Relaxed structures from a DFT study of CH3C(CH)NCCH adsorbed on Co/Si-terminated CoSi(100)

They can include metastable forms and reference structures, such as a clean host or a free molecule. Learned potentials proposed many of the starting structures, and made any amorphous part.

A slab (C5Co48H5NSi48), relaxed in rev-vdW-DF2 with the first 48 atoms held:
107
Lattice="12.4992 0 0 -3.1248 9.3744 0 0 0 25" pbc="T T F"
Co 0 2.219 6
Co 6.25 2.219 6
Co 3.125 5.344 6
Co 9.374 5.344 6
Co 0 8.469 6
Co 6.25 8.469 6
Si 0.983 0 6.055
Si 7.232 0 6.055
Si 4.107 3.125 6.055
Si 10.357 3.125 6.055
Si 0.983 6.25 6.055
Si 7.232 6.25 6.055
Si 4.687 0.58 6.874
Si 10.937 0.58 6.874
Co 2.468 1.562 6.929
Co 8.718 1.562 6.929
Si 1.562 3.704 6.874
Si 7.812 3.704 6.874
Co -0.657 4.687 6.929
Co 5.593 4.687 6.929
Si -1.562 6.829 6.874
Si 4.687 6.829 6.874
Co 2.468 7.812 6.929
Co 8.718 7.812 6.929
Co 4.687 2.468 8.21
Co 10.937 2.468 8.21
Co 1.562 5.593 8.21
Co 7.812 5.593 8.21
Co -1.562 8.718 8.21
Co 4.687 8.718 8.21
Si 0.58 1.562 8.264
Si 6.829 1.562 8.264
Si 3.704 4.687 8.264
Si 9.954 4.687 8.264
Si 0.58 7.812 8.264
Si 6.829 7.812 8.264
Co 5.344 0 9.139
Co 11.594 0 9.139
Si 3.125 0.983 9.084
Si 9.374 0.983 9.084
Co 2.219 3.125 9.139
Co 8.469 3.125 9.139
Si 0 4.107 9.084
Si 6.25 4.107 9.084
Co -0.906 6.25 9.139
Co 5.344 6.25 9.139
Si 3.125 7.232 9.084
Si 9.374 7.232 9.084
Co 0.005 2.221 10.408
Co 6.259 2.208 10.422
Co 3.138 5.334 10.425
Co 9.387 5.349 10.42
Co 0.013 8.476 10.437
Co 6.268 8.459 10.433
Si 0.992 0.002 10.481
Si 4.103 3.113 10.505
Si 10.356 3.131 10.476
Si 7.231 6.25 10.499
Si 0.984 6.251 10.484
Si 4.113 9.368 10.495
Si 4.702 0.566 11.31
Si 10.947 0.555 11.32
Co 8.737 1.525 11.313
Si 1.564 3.711 11.305
Si 7.815 3.673 11.296
Co -0.654 4.696 11.304
Co 5.608 4.651 11.318
Si -1.547 6.837 11.314
Si 4.698 6.811 11.303
Co 2.498 7.777 11.3
Co 8.739 7.796 11.35
Co 2.496 1.541 11.355
Si 0.569 1.655 12.649
Co 4.706 2.461 12.625
Co 10.957 2.488 12.584
Co 1.581 5.617 12.606
Co 7.828 5.559 12.616
Co 4.755 8.733 12.618
Co -1.497 8.763 12.652
Si 6.852 1.541 12.845
Si 3.704 4.642 12.833
Si 10.007 4.617 12.812
Si 0.64 7.806 12.821
Si 6.864 7.818 12.88
Co 8.457 3.055 13.411
Co 5.329 6.184 13.402
Si 9.304 7.025 13.438
Co 2.244 9.304 13.409
Si 9.492 0.951 13.489
Co 2.11 3.112 13.513
Si 6.316 4.023 13.47
Si 0.03 4.135 13.522
Co -0.932 6.256 13.477
Si 3.222 7.175 13.462
Co 8.574 9.352 13.491
Si 3.251 0.893 13.647
C -2.154 8.623 14.474
C -1.947 7.244 14.854
C 2.361 1.694 15.088
N 0.428 0.221 15.257
C 1.075 1.345 15.601
H 2.93 2.405 15.708
H -2.053 6.924 15.901
H -0.684 2.429 16.171
C 0.333 2.239 16.552
H 0.847 3.197 16.694
H 0.221 1.736 17.525

A slab (C5Co48H5NSi48), relaxed in rev-vdW-DF2 with the first 48 atoms held:
107
Lattice="12.4992 0 0 -3.1248 9.3744 0 0 0 25" pbc="T T F"
Co 0 2.219 6
Co 6.25 2.219 6
Co 3.125 5.344 6
Co 9.374 5.344 6
Co 0 8.469 6
Co 6.25 8.469 6
Si 0.983 0 6.055
Si 7.232 0 6.055
Si 4.107 3.125 6.055
Si 10.357 3.125 6.055
Si 0.983 6.25 6.055
Si 7.232 6.25 6.055
Si 4.687 0.58 6.874
Si 10.937 0.58 6.874
Co 2.468 1.562 6.929
Co 8.718 1.562 6.929
Si 1.562 3.704 6.874
Si 7.812 3.704 6.874
Co -0.657 4.687 6.929
Co 5.593 4.687 6.929
Si -1.562 6.829 6.874
Si 4.687 6.829 6.874
Co 2.468 7.812 6.929
Co 8.718 7.812 6.929
Co 4.687 2.468 8.21
Co 10.937 2.468 8.21
Co 1.562 5.593 8.21
Co 7.812 5.593 8.21
Co -1.562 8.718 8.21
Co 4.687 8.718 8.21
Si 0.58 1.562 8.264
Si 6.829 1.562 8.264
Si 3.704 4.687 8.264
Si 9.954 4.687 8.264
Si 0.58 7.812 8.264
Si 6.829 7.812 8.264
Co 5.344 0 9.139
Co 11.594 0 9.139
Si 3.125 0.983 9.084
Si 9.374 0.983 9.084
Co 2.219 3.125 9.139
Co 8.469 3.125 9.139
Si 0 4.107 9.084
Si 6.25 4.107 9.084
Co -0.906 6.25 9.139
Co 5.344 6.25 9.139
Si 3.125 7.232 9.084
Si 9.374 7.232 9.084
Co 0.014 2.216 10.431
Co 6.263 2.221 10.409
Co 9.383 5.336 10.422
Co 3.138 5.354 10.427
Co 0.009 8.468 10.416
Co 6.268 8.466 10.42
Si 0.985 0 10.505
Si 4.108 3.129 10.488
Si 10.356 3.125 10.488
Si 7.235 6.241 10.49
Si 0.983 6.253 10.497
Si 4.113 9.372 10.475
Si 4.677 0.566 11.324
Si 10.946 0.569 11.305
Co 2.482 1.539 11.329
Co 8.744 1.537 11.304
Si 1.565 3.705 11.296
Si 7.816 3.674 11.34
Co -0.648 4.662 11.306
Co 5.605 4.659 11.321
Si -1.565 6.819 11.301
Si 4.699 6.82 11.297
Co 2.471 7.813 11.338
Co 8.741 7.788 11.305
Co 4.721 2.476 12.577
Co 10.967 2.492 12.611
Co 1.611 5.619 12.616
Co 7.832 5.582 12.589
Co -1.498 8.741 12.628
Co 4.738 8.732 12.585
Si 6.848 1.533 12.72
Si 9.953 4.645 12.837
Si 0.612 7.785 12.829
Si 0.598 1.56 12.857
Si 3.743 4.672 12.874
Si 6.876 7.787 12.853
Co 2.194 3.11 13.397
Co -0.93 6.193 13.401
Co 5.34 6.218 13.389
Co 8.47 9.32 13.402
Si 9.478 0.912 13.481
Co 8.454 2.978 13.507
Si 0.08 4.079 13.457
Si 3.241 7.177 13.484
Si 9.455 7.181 13.463
Co 2.304 9.289 13.506
Si 3.119 1.009 13.597
Si 6.245 4.086 13.608
C 4.128 0.302 15.019
C 5.405 0.884 15.136
C 7.286 3.564 15.087
H 7.875 4.375 15.538
H 0.659 8.894 15.704
N 6.151 1.569 15.875
C 7.17 2.412 15.925
H 9.052 2.776 16.911
C 8.125 2.214 17.075
H 8.361 1.149 17.202
H 7.657 2.564 18.01

A slab (C5Co48H5NSi48), relaxed in rev-vdW-DF2 with the first 48 atoms held:
107
Lattice="12.4992 0 0 -3.1248 9.3744 0 0 0 25" pbc="T T F"
Co 0 2.219 6
Co 6.25 2.219 6
Co 3.125 5.344 6
Co 9.374 5.344 6
Co 0 8.469 6
Co 6.25 8.469 6
Si 0.983 0 6.055
Si 7.232 0 6.055
Si 4.107 3.125 6.055
Si 10.357 3.125 6.055
Si 0.983 6.25 6.055
Si 7.232 6.25 6.055
Si 4.687 0.58 6.874
Si 10.937 0.58 6.874
Co 2.468 1.562 6.929
Co 8.718 1.562 6.929
Si 1.562 3.704 6.874
Si 7.812 3.704 6.874
Co -0.657 4.687 6.929
Co 5.593 4.687 6.929
Si -1.562 6.829 6.874
Si 4.687 6.829 6.874
Co 2.468 7.812 6.929
Co 8.718 7.812 6.929
Co 4.687 2.468 8.21
Co 10.937 2.468 8.21
Co 1.562 5.593 8.21
Co 7.812 5.593 8.21
Co -1.562 8.718 8.21
Co 4.687 8.718 8.21
Si 0.58 1.562 8.264
Si 6.829 1.562 8.264
Si 3.704 4.687 8.264
Si 9.954 4.687 8.264
Si 0.58 7.812 8.264
Si 6.829 7.812 8.264
Co 5.344 0 9.139
Co 11.594 0 9.139
Si 3.125 0.983 9.084
Si 9.374 0.983 9.084
Co 2.219 3.125 9.139
Co 8.469 3.125 9.139
Si 0 4.107 9.084
Si 6.25 4.107 9.084
Co -0.906 6.25 9.139
Co 5.344 6.25 9.139
Si 3.125 7.232 9.084
Si 9.374 7.232 9.084
Co 0.012 2.215 10.422
Co 6.271 2.225 10.421
Co 3.139 5.344 10.419
Co 9.385 5.338 10.421
Co 0.013 8.484 10.433
Co 6.263 8.461 10.422
Si 0.988 0.005 10.503
Si 4.111 3.121 10.494
Si 10.357 3.123 10.495
Si 7.228 6.239 10.5
Si 0.982 6.258 10.48
Si 4.109 9.371 10.488
Si 4.706 0.568 11.302
Si 10.945 0.566 11.297
Co 8.738 1.524 11.308
Si 1.568 3.706 11.296
Si 7.823 3.686 11.306
Co -0.646 4.668 11.303
Si -1.561 6.82 11.302
Si 4.702 6.816 11.31
Co 2.483 7.79 11.305
Co 8.733 7.782 11.308
Co 2.476 1.554 11.38
Co 5.614 4.658 11.369
Co 4.719 2.456 12.587
Co 10.997 2.489 12.614
Co 1.594 5.63 12.589
Co 7.835 5.59 12.608
Co -1.511 8.726 12.62
Co 4.731 8.725 12.601
Si 3.708 4.694 12.734
Si 0.611 1.551 12.83
Si 9.973 4.675 12.843
Si 6.846 7.77 12.832
Si 6.85 1.556 12.86
Si 0.61 7.796 12.855
Co 8.495 3.052 13.389
Co -0.92 6.197 13.418
Co 2.24 9.311 13.405
Co 8.459 9.316 13.395
Si 9.48 0.925 13.455
Co 2.238 3.133 13.501
Si 0.086 4.095 13.46
Co 5.269 6.226 13.53
Si 3.193 7.206 13.476
Si 9.457 7.184 13.458
Si 3.246 0.869 13.584
Si 6.359 3.985 13.602
C 2.526 1.808 15.044
C 5.771 4.936 15.106
C 3.115 3.074 15.191
H 6.567 5.564 15.534
H 1.712 1.48 15.7
N 3.804 3.8 15.945
C 4.66 4.809 15.985
H 5.087 6.666 16.997
C 4.493 5.757 17.145
H 3.435 6.031 17.267
H 4.816 5.268 18.078

A slab (C5Co48H5NSi48), relaxed in rev-vdW-DF2 with the first 48 atoms held:
107
Lattice="12.4992 0 0 -3.1248 9.3744 0 0 0 25" pbc="T T F"
Co 0 2.219 6
Co 6.25 2.219 6
Co 3.125 5.344 6
Co 9.374 5.344 6
Co 0 8.469 6
Co 6.25 8.469 6
Si 0.983 0 6.055
Si 7.232 0 6.055
Si 4.107 3.125 6.055
Si 10.357 3.125 6.055
Si 0.983 6.25 6.055
Si 7.232 6.25 6.055
Si 4.687 0.58 6.874
Si 10.937 0.58 6.874
Co 2.468 1.562 6.929
Co 8.718 1.562 6.929
Si 1.562 3.704 6.874
Si 7.812 3.704 6.874
Co -0.657 4.687 6.929
Co 5.593 4.687 6.929
Si -1.562 6.829 6.874
Si 4.687 6.829 6.874
Co 2.468 7.812 6.929
Co 8.718 7.812 6.929
Co 4.687 2.468 8.21
Co 10.937 2.468 8.21
Co 1.562 5.593 8.21
Co 7.812 5.593 8.21
Co -1.562 8.718 8.21
Co 4.687 8.718 8.21
Si 0.58 1.562 8.264
Si 6.829 1.562 8.264
Si 3.704 4.687 8.264
Si 9.954 4.687 8.264
Si 0.58 7.812 8.264
Si 6.829 7.812 8.264
Co 5.344 0 9.139
Co 11.594 0 9.139
Si 3.125 0.983 9.084
Si 9.374 0.983 9.084
Co 2.219 3.125 9.139
Co 8.469 3.125 9.139
Si 0 4.107 9.084
Si 6.25 4.107 9.084
Co -0.906 6.25 9.139
Co 5.344 6.25 9.139
Si 3.125 7.232 9.084
Si 9.374 7.232 9.084
Co 0.012 2.224 10.42
Co 6.263 2.209 10.425
Co 9.393 5.334 10.433
Co 3.138 5.351 10.437
Co 0.005 8.471 10.408
Co 6.259 8.458 10.422
Si 0.981 0.006 10.476
Si 4.109 3.126 10.484
Si 10.355 3.125 10.499
Si 7.238 6.243 10.495
Si 0.992 6.251 10.481
Si 4.103 9.362 10.505
Si 10.94 0.547 11.296
Si 4.689 0.586 11.305
Co 8.733 1.526 11.318
Co 2.471 1.571 11.304
Si 1.578 3.712 11.314
Si 7.823 3.687 11.303
Co 5.623 4.653 11.3
Si -1.552 6.804 11.321
Si 4.702 6.815 11.31
Co 8.737 7.774 11.313
Co -0.635 4.671 11.35
Co 2.496 7.791 11.355
Co 10.953 2.434 12.616
Co 4.706 2.492 12.606
Co 7.88 5.608 12.618
Co -1.542 8.737 12.584
Co 4.706 8.71 12.625
Co 1.628 5.638 12.652
Si 0.569 7.904 12.65
Si 0.633 1.492 12.811
Si 6.829 1.517 12.833
Si 3.765 4.681 12.821
Si 6.852 7.79 12.845
Si 9.989 4.693 12.88
Co 8.454 3.059 13.402
Si -0.071 3.9 13.439
Co 5.369 6.179 13.409
Co 8.457 9.304 13.411
Si 9.441 0.898 13.47
Si 3.155 1.01 13.523
Co 2.193 3.131 13.476
Si 6.347 4.05 13.462
Co -0.8 6.227 13.492
Si 9.492 7.2 13.489
Co 2.11 9.362 13.514
Si 3.251 7.143 13.648
C 0.971 5.497 14.474
C 1.177 4.118 14.854
C 2.36 7.944 15.089
N 0.428 6.468 15.26
C 1.077 7.591 15.605
H 2.928 8.656 15.708
H 1.073 3.797 15.9
H -0.673 8.688 16.182
C 0.34 8.48 16.565
H 3.99 0.056 16.724
H 0.216 7.965 17.53

A slab (C5Co48H5NSi48), relaxed in rev-vdW-DF2 with the first 48 atoms held:
107
Lattice="12.4992 0 0 -3.1248 9.3744 0 0 0 25" pbc="T T F"
Co 0 2.219 6
Co 6.25 2.219 6
Co 3.125 5.344 6
Co 9.374 5.344 6
Co 0 8.469 6
Co 6.25 8.469 6
Si 0.983 0 6.055
Si 7.232 0 6.055
Si 4.107 3.125 6.055
Si 10.357 3.125 6.055
Si 0.983 6.25 6.055
Si 7.232 6.25 6.055
Si 4.687 0.58 6.874
Si 10.937 0.58 6.874
Co 2.468 1.562 6.929
Co 8.718 1.562 6.929
Si 1.562 3.704 6.874
Si 7.812 3.704 6.874
Co -0.657 4.687 6.929
Co 5.593 4.687 6.929
Si -1.562 6.829 6.874
Si 4.687 6.829 6.874
Co 2.468 7.812 6.929
Co 8.718 7.812 6.929
Co 4.687 2.468 8.21
Co 10.937 2.468 8.21
Co 1.562 5.593 8.21
Co 7.812 5.593 8.21
Co -1.562 8.718 8.21
Co 4.687 8.718 8.21
Si 0.58 1.562 8.264
Si 6.829 1.562 8.264
Si 3.704 4.687 8.264
Si 9.954 4.687 8.264
Si 0.58 7.812 8.264
Si 6.829 7.812 8.264
Co 5.344 0 9.139
Co 11.594 0 9.139
Si 3.125 0.983 9.084
Si 9.374 0.983 9.084
Co 2.219 3.125 9.139
Co 8.469 3.125 9.139
Si 0 4.107 9.084
Si 6.25 4.107 9.084
Co -0.906 6.25 9.139
Co 5.344 6.25 9.139
Si 3.125 7.232 9.084
Si 9.374 7.232 9.084
Co 0.013 2.211 10.423
Co 6.238 2.221 10.449
Co 3.137 5.342 10.418
Co 9.384 5.336 10.41
Co 0.026 8.486 10.433
Co 6.265 8.465 10.419
Si 0.989 0.008 10.491
Si 10.355 3.121 10.489
Si 7.229 6.239 10.49
Si 0.983 6.258 10.474
Si 4.104 9.373 10.488
Si 4.102 3.111 10.55
Si 4.706 0.615 11.325
Si 10.949 0.566 11.294
Co 8.727 1.523 11.302
Si 1.553 3.698 11.284
Si 7.818 3.687 11.297
Co -0.647 4.662 11.295
Si -1.561 6.806 11.293
Si 4.707 6.826 11.295
Co 2.486 7.793 11.297
Co 8.733 7.782 11.3
Co 2.496 1.546 11.384
Co 5.612 4.657 11.382
Co 10.991 2.485 12.598
Co 1.59 5.618 12.586
Co 7.851 5.596 12.586
Co -1.535 8.697 12.584
Co 4.74 8.732 12.597
Si 3.701 4.773 12.731
Si 0.61 1.564 12.836
Co 4.681 2.55 12.828
Si 9.983 4.674 12.839
Si 0.619 7.757 12.826
Si 6.86 7.783 12.819
Si 6.85 1.561 12.87
Si 9.484 0.924 13.449
Co 8.515 3.049 13.368
Co -0.925 6.192 13.414
Co 2.242 9.31 13.386
Co 8.469 9.315 13.391
Si 3.199 0.706 13.498
Co 2.19 3.185 13.466
Si 0.069 4.091 13.476
Co 5.299 6.258 13.514
Si 3.206 7.214 13.475
Si 9.45 7.175 13.457
Si 6.416 4.002 13.6
C 3.723 2.892 14.75
C 2.786 1.821 14.891
C 5.878 4.987 15.069
H 6.656 5.614 15.529
N 3.897 3.755 15.748
H 2.177 1.706 15.795
C 4.745 4.758 15.898
H 4.977 6.617 16.98
C 4.504 5.634 17.1
H 3.427 5.76 17.273
H 4.926 5.151 17.997
